Relaxed structures: Pm-3n Mo3Si(110) on F-43m NbFeSb(110)

2 cells of Mo3Si(110) on 3 of NbFeSb(110), with [1-10] along [1-1-2]; the film is strained by +4.8% and +4.8% in the plane and −2.8% along its normal. The learned potential PET-MAD placed the film on the substrate, for up to three pairs of terminations. DFT then relaxed up to 6 Å on each side of the interface, with the rest of the substrate held and the rest of the film rigid, and the same atoms of each slab alone.

The interface (33 Fe, 48 Mo, 33 Nb, 33 Sb and 16 Si atoms), relaxed in r2SCAN+rVV10:
163
Lattice="4.1792 5.9102 0 -8.3583 5.9102 0 0 0 48" pbc="T T F"
Sb -4.182 3.039 6.565
Sb -0.003 3.039 6.565
Sb -4.182 8.949 6.565
Nb -0.002 0.054 6.857
Fe -2.087 1.48 6.919
Nb -4.181 5.965 6.857
Nb -0.002 5.965 6.857
Fe -6.266 7.39 6.919
Fe -2.087 7.39 6.919
Nb -2.089 2.962 8.76
Nb 2.09 2.962 8.76
Fe -4.179 4.489 8.825
Fe 0 4.489 8.825
Nb -2.089 8.872 8.76
Fe -4.179 10.399 8.825
Sb -6.269 5.913 8.895
Sb -2.09 5.913 8.895
Sb 2.09 5.913 8.895
Sb -4.18 2.97 10.897
Sb -0.001 2.97 10.897
Sb -4.18 8.88 10.897
Nb 0.001 0.015 10.955
Fe -2.09 1.488 10.963
Nb -4.178 5.925 10.955
Nb 0.001 5.925 10.955
Fe -6.269 7.399 10.963
Fe -2.09 7.399 10.963
Nb -2.09 2.955 13.018
Nb 2.09 2.955 13.018
Fe -4.179 4.433 13.018
Fe 0 4.433 13.018
Sb -6.269 5.91 13.018
Sb -2.09 5.91 13.018
Sb 2.09 5.91 13.018
Nb -2.09 8.865 13.018
Fe -4.179 10.343 13.018
Nb 0 0 15.108
Fe -2.09 1.478 15.108
Sb -4.179 2.955 15.108
Sb 0 2.955 15.108
Nb -4.179 5.91 15.108
Nb 0 5.91 15.108
Fe -6.269 7.388 15.108
Fe -2.09 7.388 15.108
Sb -4.179 8.865 15.108
Nb -2.09 2.955 17.198
Nb 2.09 2.955 17.198
Fe -4.179 4.433 17.198
Fe 0 4.433 17.198
Sb -6.269 5.91 17.198
Sb -2.09 5.91 17.198
Sb 2.09 5.91 17.198
Nb -2.09 8.865 17.198
Fe -4.179 10.343 17.198
Nb 0 0 19.287
Fe -2.09 1.478 19.287
Sb -4.179 2.955 19.287
Sb 0 2.955 19.287
Nb -4.179 5.91 19.287
Nb 0 5.91 19.287
Fe -6.269 7.388 19.287
Fe -2.09 7.388 19.287
Sb -4.179 8.865 19.287
Nb -2.09 2.955 21.377
Nb 2.09 2.955 21.377
Fe -4.179 4.433 21.377
Fe 0 4.433 21.377
Sb -6.269 5.91 21.377
Sb -2.09 5.91 21.377
Sb 2.09 5.91 21.377
Nb -2.09 8.865 21.377
Fe -4.179 10.343 21.377
Nb 0.018 5.891 23.447
Sb -0.029 8.861 23.429
Sb -0.001 2.933 23.459
Nb -4.171 5.914 23.491
Nb 4.16 5.901 23.469
Fe -6.261 7.383 23.484
Fe -2.089 7.388 23.494
Fe 2.073 7.385 23.485
Sb -4.158 8.865 23.467
Nb -2.218 2.942 25.512
Fe -4.176 4.449 25.5
Fe 0.025 4.408 25.472
Sb -6.366 5.896 25.561
Sb -1.957 5.913 25.57
Sb 2.071 5.898 25.589
Nb -2.055 8.847 25.592
Nb -6.19 8.853 25.553
Fe -4.2 10.303 25.604
Sb -0.07 2.783 27.3
Nb -4.162 6.147 27.327
Fe 1.906 7.268 27.74
Fe -6.325 7.373 27.744
Fe -1.948 7.409 27.743
Sb -4.205 3.244 27.835
Nb 0.096 5.64 27.847
Nb 4.113 5.886 27.839
Sb -4.092 8.922 27.799
Mo 1.721 3.373 29.278
Mo -5.716 5.405 29.333
Mo -1.696 2.959 29.402
Mo -2.496 5.801 29.385
Mo 2.112 5.921 30.13
Mo 0.024 7.339 30.109
Mo -2.083 8.764 30.087
Mo -4.174 10.334 30.173
Mo 0.663 1.532 30.705
Mo -4.71 7.21 30.745
Mo -3.635 4.322 30.914
Mo -0.467 4.423 30.891
Si -1.972 2.151 31.771
Si 2.143 3.631 31.784
Si -6.255 5.13 31.779
Si -2.087 6.616 31.755
Mo 0.566 5.891 32.542
Mo 3.752 5.94 32.518
Mo -3.663 8.745 32.519
Mo -0.492 8.79 32.558
Mo 0.055 2.93 33.393
Mo -2.058 4.379 33.394
Mo -4.153 5.852 33.391
Mo -6.227 7.339 33.365
Mo 2.665 4.419 34.211
Mo -1.53 7.333 34.229
Mo 1.591 7.353 34.233
Mo -2.595 10.267 34.207
Si 0.036 0.693 35.044
Si -4.143 3.648 35.044
Si 0.036 5.126 35.044
Si -4.143 8.081 35.044
Mo -1.531 2.909 35.888
Mo 1.601 2.909 35.888
Mo -5.711 5.865 35.888
Mo -2.578 5.864 35.888
Mo 2.127 5.866 36.723
Mo 0.036 7.343 36.723
Mo -2.052 8.821 36.723
Mo -4.143 10.298 36.723
Mo 0.559 1.43 37.569
Mo -3.62 4.385 37.569
Mo -0.488 4.386 37.569
Mo -4.667 7.341 37.569
Si -2.038 2.195 38.412
Si 2.111 3.624 38.41
Si -6.217 5.15 38.412
Si -2.069 6.579 38.41
Mo 3.612 5.756 39.192
Mo 0.633 5.973 39.192
Mo -0.567 8.711 39.192
Mo -3.546 8.928 39.192
Mo 0.036 2.907 40.052
Mo -2.052 4.384 40.052
Mo -4.143 5.862 40.052
Mo -6.231 7.339 40.052
Mo 2.579 4.284 40.907
Mo -1.6 7.239 40.907
Mo 1.675 7.443 40.906
Mo -2.504 10.399 40.906
Si -0.011 0.622 41.473
Si -4.19 3.577 41.473
Si 0.087 5.185 41.472
Si -4.092 8.14 41.472

The strained slab of Pm-3n Mo3Si(110) alone (48 Mo and 16 Si atoms), relaxed in r2SCAN+rVV10:
64
Lattice="4.1792 5.9102 0 -8.3583 5.9102 0 0 0 25.6" pbc="T T F"
Mo -1.596 2.522 6.747
Mo 1.967 3.112 6.746
Mo -5.775 5.477 6.747
Mo -2.212 6.067 6.746
Mo 2.113 5.872 7.591
Mo 0.036 7.373 7.592
Mo -2.066 8.828 7.591
Mo -4.143 10.328 7.592
Mo 0.582 1.583 8.071
Mo -0.608 4.333 8.072
Mo -3.597 4.538 8.071
Mo -4.787 7.288 8.072
Si -2.076 2.229 9.157
Si 2.077 3.669 9.156
Si -6.255 5.184 9.157
Si -2.102 6.625 9.156
Mo 0.49 5.832 9.88
Mo 3.714 5.959 9.881
Mo -3.689 8.788 9.88
Mo -0.465 8.914 9.881
Mo 0.03 2.944 10.743
Mo -2.075 4.401 10.742
Mo -4.149 5.899 10.743
Mo -6.254 7.356 10.742
Mo 2.659 4.437 11.572
Mo 1.573 7.335 11.572
Mo -1.52 7.392 11.572
Mo -2.606 10.29 11.572
Si 0.022 0.718 12.394
Si -4.157 3.673 12.394
Si 0.022 5.15 12.395
Si -4.157 8.105 12.395
Mo -1.546 2.934 13.238
Mo 1.587 2.934 13.238
Mo -5.725 5.889 13.238
Mo -2.592 5.889 13.238
Mo 2.113 5.891 14.073
Mo 0.022 7.367 14.073
Mo -2.066 8.846 14.073
Mo -4.157 10.323 14.073
Mo 0.545 1.455 14.919
Mo -3.635 4.41 14.919
Mo -0.502 4.41 14.919
Mo -4.682 7.365 14.919
Si -2.052 2.22 15.762
Si 2.096 3.649 15.761
Si -6.231 5.175 15.762
Si -2.083 6.604 15.761
Mo 3.598 5.781 16.542
Mo 0.619 5.998 16.543
Mo -0.581 8.736 16.542
Mo -3.561 8.953 16.543
Mo 0.022 2.932 17.402
Mo -2.066 4.409 17.402
Mo -4.157 5.887 17.402
Mo -6.246 7.364 17.402
Mo 2.565 4.309 18.258
Mo -1.614 7.264 18.258
Mo 1.661 7.468 18.256
Mo -2.518 10.423 18.256
Si -0.025 0.646 18.823
Si -4.204 3.602 18.823
Si 0.073 5.21 18.822
Si -4.106 8.165 18.822

The interface (33 Fe, 48 Mo, 33 Nb, 33 Sb and 16 Si atoms), relaxed in r2SCAN+rVV10:
163
Lattice="4.1792 5.9102 0 -8.3583 5.9102 0 0 0 48" pbc="T T F"
Sb -4.182 3.039 6.538
Sb -0.003 3.039 6.538
Sb -4.182 8.949 6.538
Nb -0.002 0.054 6.83
Nb -4.181 5.965 6.83
Nb -0.002 5.965 6.83
Fe -2.087 1.48 6.892
Fe -6.266 7.39 6.892
Fe -2.087 7.39 6.892
Nb -2.089 2.962 8.732
Nb 2.09 2.962 8.732
Nb -2.089 8.872 8.732
Fe -4.179 4.489 8.799
Fe 0 4.489 8.799
Fe -4.179 10.399 8.799
Sb -6.269 5.913 8.868
Sb -2.09 5.913 8.868
Sb 2.09 5.913 8.868
Nb 0.001 0.015 10.928
Fe -2.09 1.488 10.936
Sb -4.18 2.97 10.87
Sb -0.001 2.97 10.87
Nb -4.178 5.925 10.928
Nb 0.001 5.925 10.928
Fe -6.269 7.399 10.936
Fe -2.09 7.399 10.936
Sb -4.18 8.88 10.87
Nb -2.09 2.955 12.991
Nb 2.09 2.955 12.991
Fe -4.179 4.433 12.991
Fe 0 4.433 12.991
Sb -6.269 5.91 12.991
Sb -2.09 5.91 12.991
Sb 2.09 5.91 12.991
Nb -2.09 8.865 12.991
Fe -4.179 10.343 12.991
Nb 0 0 15.081
Fe -2.09 1.478 15.081
Sb -4.179 2.955 15.081
Sb 0 2.955 15.081
Nb -4.179 5.91 15.081
Nb 0 5.91 15.081
Fe -6.269 7.388 15.081
Fe -2.09 7.388 15.081
Sb -4.179 8.865 15.081
Nb -2.09 2.955 17.171
Nb 2.09 2.955 17.171
Fe -4.179 4.433 17.171
Fe 0 4.433 17.171
Sb -6.269 5.91 17.171
Sb -2.09 5.91 17.171
Sb 2.09 5.91 17.171
Nb -2.09 8.865 17.171
Fe -4.179 10.343 17.171
Nb 0 0 19.26
Fe -2.09 1.478 19.26
Sb -4.179 2.955 19.26
Sb 0 2.955 19.26
Nb -4.179 5.91 19.26
Nb 0 5.91 19.26
Fe -6.269 7.388 19.26
Fe -2.09 7.388 19.26
Sb -4.179 8.865 19.26
Nb -2.09 2.955 21.35
Nb 2.09 2.955 21.35
Fe -4.179 4.433 21.35
Fe 0 4.433 21.35
Sb -6.269 5.91 21.35
Sb -2.09 5.91 21.35
Sb 2.09 5.91 21.35
Nb -2.09 8.865 21.35
Fe -4.179 10.343 21.35
Fe -2.086 1.482 23.438
Sb 0.002 2.955 23.417
Nb -4.17 5.898 23.442
Fe -6.268 7.385 23.437
Sb -4.17 8.859 23.43
Sb -0.006 8.857 23.436
Nb -4.179 11.816 23.426
Nb -0.004 5.911 23.453
Fe -2.096 7.383 23.48
Nb -2.07 2.984 25.487
Fe -4.184 4.416 25.526
Fe 0.003 4.458 25.493
Sb -6.278 5.884 25.505
Sb 2.132 5.918 25.526
Nb -6.269 8.84 25.48
Fe -4.178 10.335 25.508
Sb -2.129 5.941 25.602
Nb -2.088 8.869 25.557
Fe -2.063 1.514 27.567
Sb -4.101 2.985 27.599
Sb 0.029 2.977 27.56
Nb 0.034 5.921 27.587
Fe -6.196 7.286 27.584
Sb -4.264 8.912 27.556
Nb -8.323 5.957 27.727
Nb -4.278 5.829 27.762
Fe -2.114 7.442 27.781
Si -2.031 5.425 29.321
Si 2.051 6.227 29.41
Si -2.123 9.409 29.379
Si -6.46 8.222 29.546
Mo 0.277 4.355 29.949
Mo -3.797 7.3 29.965
Mo -0.381 7.491 30.006
Mo -4.572 10.362 29.997
Mo -4.18 4.417 30.741
Mo -6.296 5.869 30.777
Mo -2.131 2.875 30.89
Mo -0.093 1.39 30.959
Mo -1.555 5.958 31.723
Mo -2.676 8.754 31.735
Mo 1.477 5.773 31.763
Mo -5.728 8.863 31.771
Si -0.059 3.664 32.52
Si -4.211 6.585 32.492
Si -0.026 8.089 32.53
Si -4.199 11.008 32.537
Mo -5.776 4.4 33.325
Mo -2.647 4.402 33.339
Mo -6.831 7.328 33.35
Mo -1.624 1.424 33.372
Mo 2.047 4.376 34.221
Mo -0.045 5.865 34.224
Mo -2.125 7.349 34.214
Mo -4.213 8.817 34.213
Mo -3.689 2.902 35.022
Mo -0.559 2.906 35.022
Mo -7.868 5.858 35.022
Mo -4.738 5.861 35.022
Si -2.122 5.121 35.866
Si 2.057 6.598 35.867
Si -6.301 8.076 35.866
Si -2.122 9.553 35.867
Mo 0.489 4.382 36.71
Mo -3.69 7.337 36.71
Mo -0.557 7.337 36.71
Mo -4.737 10.292 36.71
Mo -0.027 1.418 37.54
Mo -2.115 2.898 37.54
Mo -4.207 4.373 37.54
Mo -6.294 5.854 37.54
Mo -1.615 5.827 38.383
Mo 1.556 5.884 38.383
Mo -5.794 8.782 38.383
Mo -2.624 8.839 38.383
Si -0.064 3.65 39.133
Si -4.243 6.605 39.133
Si -0.052 8.104 39.131
Si -4.231 11.059 39.131
Mo -1.565 1.538 40.163
Mo -2.742 4.31 40.163
Mo -5.745 4.493 40.163
Mo -6.921 7.266 40.163
Mo 2.006 4.385 40.682
Mo -0.057 5.91 40.679
Mo -2.173 7.34 40.682
Mo -4.236 8.865 40.679
Mo -0.111 2.981 41.494
Mo -4.291 5.936 41.494
Mo 0.558 8.365 41.496
Mo -3.621 11.32 41.496

The strained slab of Pm-3n Mo3Si(110) alone (48 Mo and 16 Si atoms), relaxed in r2SCAN+rVV10:
64
Lattice="4.1792 5.9102 0 -8.3583 5.9102 0 0 0 25.6" pbc="T T F"
Si -2.046 5.25 6.777
Si 2.018 6.565 6.777
Si -6.225 8.205 6.777
Si -2.161 9.52 6.777
Mo 0.455 4.356 7.313
Mo -3.724 7.311 7.313
Mo -0.485 7.459 7.313
Mo -4.664 10.415 7.313
Mo -0.016 1.475 8.216
Mo -2.105 2.954 8.216
Mo -4.195 4.43 8.216
Mo -6.284 5.909 8.216
Mo 1.476 5.79 9.064
Mo -1.496 6.018 9.064
Mo -2.703 8.745 9.064
Mo -5.675 8.973 9.064
Si -0.011 3.693 9.831
Si -4.19 6.648 9.831
Si -0.015 8.12 9.831
Si -4.194 11.075 9.831
Mo -1.587 1.476 10.691
Mo -5.766 4.431 10.691
Mo -2.629 4.434 10.691
Mo -6.808 7.389 10.691
Mo 2.071 4.43 11.551
Mo -0.016 5.911 11.551
Mo -2.108 7.386 11.551
Mo -4.195 8.866 11.551
Mo -3.669 2.95 12.346
Mo -0.538 2.953 12.346
Mo -7.848 5.905 12.346
Mo -4.718 5.909 12.346
Si -2.102 5.168 13.19
Si 2.077 6.646 13.19
Si -6.281 8.123 13.19
Si -2.102 9.601 13.19
Mo 0.509 4.429 14.034
Mo -3.67 7.385 14.034
Mo -0.537 7.384 14.033
Mo -4.716 10.339 14.033
Mo -0.007 1.465 14.863
Mo -2.094 2.946 14.863
Mo -4.186 4.42 14.863
Mo -6.274 5.901 14.863
Mo -1.595 5.875 15.706
Mo 1.576 5.931 15.707
Mo -5.774 8.83 15.706
Mo -2.603 8.886 15.707
Si -0.044 3.697 16.457
Si -4.223 6.652 16.457
Si -0.031 8.151 16.454
Si -4.21 11.106 16.454
Mo -1.545 1.585 17.487
Mo -2.722 4.358 17.486
Mo -5.724 4.541 17.487
Mo -6.901 7.313 17.486
Mo 2.026 4.432 18.005
Mo -0.036 5.957 18.003
Mo -2.153 7.387 18.005
Mo -4.216 8.912 18.003
Mo -0.091 3.029 18.817
Mo -4.271 5.984 18.817
Mo 0.579 8.412 18.819
Mo -3.6 11.368 18.819

The interface (33 Fe, 48 Mo, 33 Nb, 33 Sb and 16 Si atoms), relaxed in r2SCAN+rVV10:
163
Lattice="4.1792 5.9102 0 -8.3583 5.9102 0 0 0 50.4" pbc="T T F"
Sb -4.182 3.039 7.453
Sb -0.003 3.039 7.453
Sb -4.182 8.949 7.453
Nb -0.002 0.054 7.745
Nb -4.181 5.965 7.745
Nb -0.002 5.965 7.745
Fe -2.087 1.48 7.806
Fe -6.266 7.39 7.806
Fe -2.087 7.39 7.806
Nb -2.089 2.962 9.647
Nb 2.09 2.962 9.647
Nb -2.089 8.872 9.647
Fe -4.179 4.489 9.713
Fe 0 4.489 9.713
Fe -4.179 10.399 9.713
Sb -6.269 5.913 9.782
Sb -2.09 5.913 9.782
Sb 2.09 5.913 9.782
Nb 0.001 0.015 11.842
Sb -4.18 2.97 11.784
Sb -0.001 2.97 11.784
Nb -4.178 5.925 11.842
Nb 0.001 5.925 11.842
Sb -4.18 8.88 11.784
Fe -2.09 1.488 11.851
Fe -6.269 7.399 11.851
Fe -2.09 7.399 11.851
Nb -2.09 2.955 13.906
Nb 2.09 2.955 13.906
Fe -4.179 4.433 13.906
Fe 0 4.433 13.906
Sb -6.269 5.91 13.906
Sb -2.09 5.91 13.906
Sb 2.09 5.91 13.906
Nb -2.09 8.865 13.906
Fe -4.179 10.343 13.906
Nb 0 0 15.995
Fe -2.09 1.478 15.995
Sb -4.179 2.955 15.995
Sb 0 2.955 15.995
Nb -4.179 5.91 15.995
Nb 0 5.91 15.995
Fe -6.269 7.388 15.995
Fe -2.09 7.388 15.995
Sb -4.179 8.865 15.995
Nb -2.09 2.955 18.085
Nb 2.09 2.955 18.085
Fe -4.179 4.433 18.085
Fe 0 4.433 18.085
Sb -6.269 5.91 18.085
Sb -2.09 5.91 18.085
Sb 2.09 5.91 18.085
Nb -2.09 8.865 18.085
Fe -4.179 10.343 18.085
Nb 0 0 20.174
Fe -2.09 1.478 20.174
Sb -4.179 2.955 20.174
Sb 0 2.955 20.174
Nb -4.179 5.91 20.174
Nb 0 5.91 20.174
Fe -6.269 7.388 20.174
Fe -2.09 7.388 20.174
Sb -4.179 8.865 20.174
Nb -2.09 2.955 22.264
Nb 2.09 2.955 22.264
Fe -4.179 4.433 22.264
Fe 0 4.433 22.264
Sb -6.269 5.91 22.264
Sb -2.09 5.91 22.264
Sb 2.09 5.91 22.264
Nb -2.09 8.865 22.264
Fe -4.179 10.343 22.264
Sb -0.006 2.941 24.341
Nb -0.001 5.898 24.336
Fe -2.087 7.387 24.343
Sb 0.004 8.858 24.337
Nb -8.344 5.901 24.372
Nb -4.194 5.903 24.351
Fe -6.283 7.378 24.403
Fe 2.084 7.378 24.359
Sb -4.193 8.856 24.355
Nb -2.084 2.916 26.434
Fe -4.171 4.444 26.39
Fe -0.007 4.385 26.448
Sb -2.102 5.888 26.389
Sb 2.056 5.891 26.429
Nb -2.079 8.854 26.411
Fe -4.192 10.344 26.423
Nb 2.041 2.929 26.472
Sb -6.23 5.909 26.531
Nb -0.019 0.042 28.483
Sb -4.148 3.125 28.484
Nb -0.11 5.936 28.526
Fe 2.027 7.313 28.522
Fe -2.016 7.388 28.463
Sb -4.276 8.894 28.48
Sb -0.007 3.06 28.601
Nb -4.074 6.032 28.617
Fe -6.306 7.297 28.865
Si 1.982 5.529 30.1
Si -2.337 8.575 30.255
Mo -4.971 4.863 30.718
Mo 0.239 7.523 30.713
Mo -0.727 1.751 30.783
Mo -4.11 10.436 30.76
Mo -0.237 4.664 31.406
Mo -2.338 6.182 31.436
Mo 1.835 3.203 31.573
Mo -4.483 7.618 31.559
Mo -7.073 6.176 32.235
Mo -2.86 3.205 32.261
Mo 2.343 6.229 32.456
Mo -1.761 9.189 32.474
Si -0.26 2.478 33.204
Si -4.398 5.435 33.168
Si -0.277 6.892 33.174
Si -4.418 9.89 33.224
Mo -1.818 4.687 33.949
Mo 1.282 4.663 34.023
Mo -6.016 7.638 33.965
Mo -2.881 7.629 34.011
Mo -0.259 0.257 34.876
Mo -2.368 1.738 34.871
Mo -4.43 3.214 34.86
Mo -6.533 4.705 34.862
Mo 0.244 3.196 35.677
Mo -0.796 6.148 35.677
Mo -3.935 6.151 35.677
Mo -4.975 9.103 35.677
Si -2.365 3.932 36.521
Si 1.814 5.409 36.522
Si -6.544 6.887 36.521
Si -2.365 8.364 36.522
Mo -0.798 1.716 37.365
Mo -4.977 4.671 37.365
Mo 0.247 7.628 37.365
Mo -3.932 10.583 37.365
Mo 1.819 3.213 38.182
Mo -0.256 4.681 38.182
Mo -2.361 6.168 38.182
Mo -4.435 7.636 38.182
Mo -2.884 3.199 39.011
Mo -7.063 6.154 39.011
Mo 2.322 6.132 39.061
Mo -1.857 9.087 39.061
Si -0.261 2.479 39.825
Si -4.44 5.434 39.825
Si -0.257 6.916 39.845
Si -4.436 9.871 39.845
Mo -1.763 4.787 40.656
Mo -5.942 7.742 40.656
Mo 1.254 4.619 40.847
Mo -2.925 7.574 40.847
Mo -0.197 0.271 41.428
Mo -2.357 1.794 41.426
Mo -4.377 3.226 41.428
Mo -6.536 4.75 41.426
Mo -0.729 6.222 42.225
Mo -4.908 9.177 42.225
Mo 0.086 2.963 42.299
Mo -4.094 5.918 42.299
Si -2.32 3.987 42.963
Si -6.499 6.943 42.963

The strained slab of Pm-3n Mo3Si(110) alone (48 Mo and 16 Si atoms), relaxed in r2SCAN+rVV10:
64
Lattice="4.1792 5.9102 0 -8.3583 5.9102 0 0 0 25.92" pbc="T T F"
Si 1.847 5.496 6.531
Si -2.333 8.451 6.531
Mo -0.706 1.732 7.231
Mo -4.892 4.686 7.231
Mo 0.042 7.382 7.18
Mo -4.137 10.337 7.181
Mo 1.79 3.283 8.072
Mo -0.214 4.709 8.073
Mo -2.388 6.239 8.072
Mo -4.393 7.664 8.073
Mo -2.956 3.14 8.602
Mo -7.133 6.094 8.602
Mo 2.406 6.272 8.846
Mo -1.775 9.225 8.847
Si -0.296 2.476 9.634
Si -4.475 5.43 9.634
Si -0.272 6.931 9.672
Si -4.453 9.887 9.671
Mo -1.891 4.641 10.411
Mo -6.069 7.596 10.411
Mo 1.278 4.697 10.497
Mo -2.902 7.651 10.497
Mo -0.283 0.241 11.305
Mo -2.386 1.729 11.306
Mo -4.463 3.195 11.305
Mo -6.566 4.684 11.306
Mo 0.215 3.186 12.116
Mo -3.964 6.141 12.116
Mo -0.825 6.139 12.116
Mo -5.004 9.094 12.116
Si -2.394 3.922 12.96
Si 1.785 5.4 12.961
Si -6.574 6.877 12.96
Si -2.394 8.355 12.961
Mo -0.827 1.706 13.804
Mo -5.007 4.662 13.804
Mo 0.217 7.619 13.804
Mo -3.962 10.574 13.804
Mo 1.789 3.204 14.62
Mo -0.285 4.671 14.621
Mo -2.39 6.159 14.62
Mo -4.464 7.626 14.621
Mo -2.913 3.189 15.45
Mo -7.092 6.144 15.45
Mo 2.293 6.122 15.499
Mo -1.886 9.078 15.499
Si -0.29 2.469 16.263
Si -4.469 5.425 16.263
Si -0.286 6.906 16.284
Si -4.465 9.861 16.284
Mo -1.792 4.778 17.095
Mo -5.971 7.733 17.095
Mo 1.225 4.61 17.285
Mo -2.954 7.565 17.285
Mo -0.227 0.262 17.867
Mo -2.386 1.785 17.864
Mo -4.406 3.217 17.867
Mo -6.565 4.74 17.864
Mo 0.056 2.954 18.737
Mo -4.123 5.909 18.737
Mo -0.758 6.212 18.664
Mo -4.938 9.167 18.664
Si -2.349 3.978 19.402
Si -6.529 6.933 19.402
